Relaxed surfaces of InBO3 (P-31c)

Miller indices refer to the conventional cell with roughly a = 4.8 Å, c = 10.5 Å. A slab's termination, or an adsorbate's site, needn't be the most stable one. Unless it was free, the lattice is the bulk crystal's, which may come from another functional.

A (10-12) slab (16 B, 16 In and 48 O atoms), relaxed in r2SCAN:
80
Lattice="4.8199 0 0 0 13.4126 0 0 0 29.7859" pbc="T T F"
O 3.615 2.092 8.46
B 0.053 1.93 8.85
O 1.663 11.025 8.802
O 0.666 0.673 9.046
O 0.9 3.01 9.246
O 3.139 7.155 9.345
O 3.751 10.142 9.558
B 2.349 10.171 9.579
In 0.057 12.074 9.565
In 2.382 1.57 10.007
In 4.754 8.239 10.027
O 1.032 6.293 10.085
B 2.434 6.313 10.112
O 1.698 9.349 10.534
O 3.144 12.978 10.474
In 0.048 4.404 10.57
O 3.025 5.393 11.012
O 3.968 2.485 11.218
B 2.457 12.234 11.409
O 1.084 12.253 11.452
O 1.307 1.706 11.931
B 4.75 1.672 11.992
O 4.106 8.232 12.053
O 3.154 11.416 12.272
O 0.675 4.516 12.634
In 2.386 9.422 12.64
O 4.114 0.894 12.936
B 0.005 7.463 12.942
O 1.382 7.484 12.886
In 2.433 5.618 13.195
In 0.016 12.33 13.327
O 3.441 3.777 13.604
B 4.816 3.789 13.602
O 0.705 10.315 13.679
In 2.391 1.863 13.812
O 4.156 6.725 13.882
O 1.751 13.231 14.262
O 0.686 3.018 14.506
O 3.431 9.601 14.566
B 4.805 9.587 14.605
B 2.424 12.464 15.181
O 3.799 12.45 15.22
O 1.724 5.62 15.28
O 0.659 8.82 15.524
O 3.074 1.913 15.904
In 0.019 6.775 15.974
O 1.705 11.736 16.107
B 2.414 4.85 16.184
O 3.789 4.862 16.181
In 2.394 9.721 16.459
In 4.797 3.02 16.591
B 2.405 1.175 16.844
O 3.116 7.745 16.85
O 1.028 1.154 16.9
In 0.024 12.629 17.146
O 1.735 4.123 17.152
O 4.076 10.635 17.514
O 3.124 0.407 17.733
B 2.48 6.966 17.793
O 1.103 6.932 17.855
O 1.326 9.798 18.334
B 4.773 9.817 18.377
O 3.262 6.154 18.568
O 4.205 3.245 18.774
In 2.362 4.235 19.216
O 4.086 9.073 19.312
O 0.712 12.702 19.252
O 1.378 2.345 19.701
B 4.795 2.325 19.674
In 2.476 0.4 19.759
In 0.028 7.069 19.779
In 2.353 9.977 20.221
B 0.061 11.88 20.207
O 3.479 11.909 20.228
O 4.091 1.483 20.441
O 1.51 5.628 20.54
O 1.744 7.966 20.74
B 2.357 6.708 20.936
O 0.747 11.026 20.984
O 3.615 6.546 21.326

A (11-28) slab (36 B, 36 In and 108 O atoms), relaxed in r2SCAN:
180
Lattice="8.3483 0 0 0 21.9524 0 0 0 24.9123" pbc="T T F"
O 2.678 2.998 7.178
O 5.67 13.975 7.178
O 4.434 8.83 7.474
O 3.914 19.806 7.474
O 6.815 9.12 7.567
O 1.533 20.096 7.567
B 2.744 4.265 7.707
B 5.605 15.241 7.707
O 4.076 4.841 7.806
B 5.55 9.558 7.786
O 4.272 15.818 7.806
B 2.799 20.535 7.786
In 1.688 1.504 8.1
In 4.198 6.918 8.089
In 6.661 12.481 8.1
In 4.151 17.894 8.089
O 1.722 4.987 8.171
O 6.626 15.963 8.171
O 6.862 5.27 8.337
O 1.486 16.247 8.337
O 5.368 10.861 8.372
O 2.98 21.837 8.372
O 8.279 0.439 8.505
O 0.069 11.415 8.505
O 5.928 0.368 8.717
O 2.421 11.344 8.717
B 7.056 1.043 8.878
B 1.292 12.02 8.878
B 6.939 6.454 8.971
B 1.41 17.43 8.971
In 5.603 3.816 9.071
In 8.185 9.239 9.067
In 2.745 14.793 9.071
In 0.163 20.215 9.067
O 8.134 7.091 9.248
O 0.214 18.068 9.248
O 7.127 2.334 9.424
O 2.644 7.433 9.409
O 1.221 13.31 9.424
O 5.704 18.41 9.409
O 5.762 7.042 9.471
O 2.586 18.019 9.471
O 4.041 2.51 9.78
O 4.307 13.486 9.78
In 4.342 0.317 10.046
O 1.682 2.465 9.977
In 1.332 5.809 10.032
In 4.006 11.294 10.046
O 6.666 13.441 9.977
In 7.016 16.785 10.032
B 2.678 8.638 10.075
B 5.67 19.614 10.075
B 2.869 3.118 10.208
B 5.479 14.094 10.208
O 1.485 9.251 10.414
O 6.864 20.227 10.414
O 3.867 9.183 10.483
O 4.481 20.159 10.483
O 6.854 9.52 10.701
O 1.494 20.497 10.701
O 2.878 4.365 10.768
O 5.47 15.341 10.768
O 8.157 4.642 11.019
O 0.191 15.618 11.019
O 5.791 4.579 11.07
O 2.557 15.555 11.07
In 8.328 2.511 11.3
B 6.849 10.773 11.27
In 0.02 13.487 11.3
B 1.499 21.749 11.27
B 6.966 5.226 11.39
In 5.496 7.985 11.382
B 1.382 16.202 11.39
In 2.852 18.962 11.382
O 0.282 0.378 11.574
O 2.701 0.388 11.558
O 5.648 11.365 11.558
O 8.066 11.354 11.574
O 5.682 0.698 11.767
O 2.666 11.674 11.767
O 6.929 6.439 12.023
O 1.42 17.415 12.023
O 1.541 6.745 12.086
O 6.807 17.721 12.086
O 3.922 6.766 12.165
O 4.426 17.742 12.165
B 5.636 1.905 12.435
B 2.712 12.882 12.435
In 4.174 4.627 12.456
B 2.712 7.348 12.477
In 1.31 10.115 12.456
In 4.174 15.603 12.456
B 5.636 18.324 12.477
In 7.039 21.091 12.456
O 4.426 2.487 12.747
O 3.922 13.463 12.747
O 6.807 2.508 12.826
O 1.541 13.485 12.826
O 1.42 2.814 12.889
O 6.929 13.79 12.889
O 2.666 8.555 13.146
O 5.682 19.532 13.146
O 8.066 8.875 13.338
O 0.282 19.852 13.338
O 5.648 8.865 13.354
O 2.701 19.841 13.354
In 2.852 1.268 13.53
B 1.382 4.027 13.522
In 5.496 12.244 13.53
B 6.966 15.003 13.522
In 0.02 6.742 13.613
B 6.849 9.457 13.642
In 8.328 17.718 13.613
B 1.499 20.433 13.642
O 2.557 4.674 13.843
O 5.791 15.65 13.843
O 0.191 4.612 13.893
O 8.157 15.588 13.893
O 5.47 4.888 14.144
O 2.878 15.864 14.144
O 6.854 10.709 14.211
O 1.494 21.685 14.211
O 4.481 0.07 14.43
O 3.867 11.046 14.43
O 6.864 0.003 14.498
O 1.485 10.979 14.498
B 5.479 6.135 14.704
B 2.869 17.111 14.704
B 5.67 0.615 14.838
B 2.678 11.591 14.838
In 7.016 3.444 14.88
O 6.666 6.788 14.935
In 4.006 8.936 14.867
In 1.332 14.42 14.88
O 1.682 17.764 14.935
In 4.342 19.912 14.867
O 4.307 6.744 15.132
O 4.041 17.72 15.132
O 2.586 2.211 15.441
O 5.762 13.187 15.441
O 5.704 1.82 15.503
O 1.221 6.919 15.488
O 2.644 12.796 15.503
O 7.127 17.896 15.488
O 0.214 2.162 15.664
O 8.134 13.138 15.664
In 0.163 0.015 15.846
In 2.745 5.437 15.841
In 8.185 10.991 15.846
In 5.603 16.413 15.841
B 1.41 2.8 15.941
B 6.939 13.776 15.941
B 1.292 8.21 16.034
B 7.056 19.186 16.034
O 2.421 8.886 16.195
O 5.928 19.862 16.195
O 0.069 8.814 16.407
O 8.279 19.791 16.407
O 5.368 9.368 16.541
O 2.98 20.345 16.541
O 1.486 3.983 16.575
O 6.862 14.959 16.575
O 6.626 4.266 16.741
O 1.722 15.243 16.741
In 4.151 2.336 16.823
In 6.661 7.749 16.812
In 4.198 13.312 16.823
In 1.688 18.725 16.812
O 4.272 4.412 17.106
B 5.55 10.671 17.127
O 4.076 15.388 17.106
B 2.799 21.647 17.127
B 5.605 4.989 17.206
B 2.744 15.965 17.206
O 1.533 0.134 17.346
O 6.815 11.11 17.346
O 3.914 0.423 17.439
O 4.434 11.4 17.439
O 5.67 6.255 17.734
O 2.678 17.231 17.734

A (10-10) slab (12 B, 12 In and 36 O atoms), relaxed in r2SCAN:
60
Lattice="4.8199 0 0 0 10.4978 0 0 0 28.2539" pbc="T T F"
O 3.997 1.376 7.332
O 0.823 3.873 7.332
In 2.41 2.624 7.649
O 1.243 1.094 8.52
B 4.679 1.227 8.492
B 0.141 4.022 8.492
O 3.577 4.155 8.52
O 3.987 1.358 9.714
O 0.833 3.891 9.714
In 2.324 0.031 10.084
In 2.496 5.218 10.084
O 4.171 6.383 10.1
O 0.649 9.363 10.1
In 0 2.624 11.348
O 1.382 6.546 11.294
B 4.806 6.484 11.277
O 3.438 9.201 11.294
B 0.014 9.262 11.277
O 1.693 1.359 11.608
O 3.127 3.89 11.608
O 4.138 6.54 12.503
O 0.682 9.206 12.503
O 3.78 1.284 12.732
O 1.04 3.964 12.732
In 2.41 7.873 12.663
B 2.407 1.294 12.791
B 2.413 3.955 12.791
O 1.739 1.296 13.984
O 3.081 3.953 13.984
In 0 0 14.127
In 0 5.249 14.127
O 1.739 6.545 14.27
O 3.081 9.202 14.27
B 2.407 6.543 15.463
O 3.78 6.533 15.522
O 1.04 9.213 15.522
B 2.413 9.204 15.463
In 2.41 2.624 15.591
O 4.138 1.291 15.751
O 0.682 3.957 15.751
O 1.693 6.608 16.646
O 3.127 9.139 16.646
In 0 7.873 16.906
B 4.806 1.236 16.977
O 1.382 1.297 16.959
B 0.014 4.013 16.977
O 3.438 3.952 16.959
O 4.171 1.134 18.154
O 0.649 4.115 18.154
In 2.324 5.28 18.17
In 2.496 10.467 18.17
O 3.987 6.607 18.54
O 0.833 9.14 18.54
O 1.243 6.343 19.734
O 3.577 9.404 19.734
B 4.679 6.476 19.762
B 0.141 9.27 19.762
In 2.41 7.873 20.605
O 3.997 6.624 20.922
O 0.823 9.122 20.922
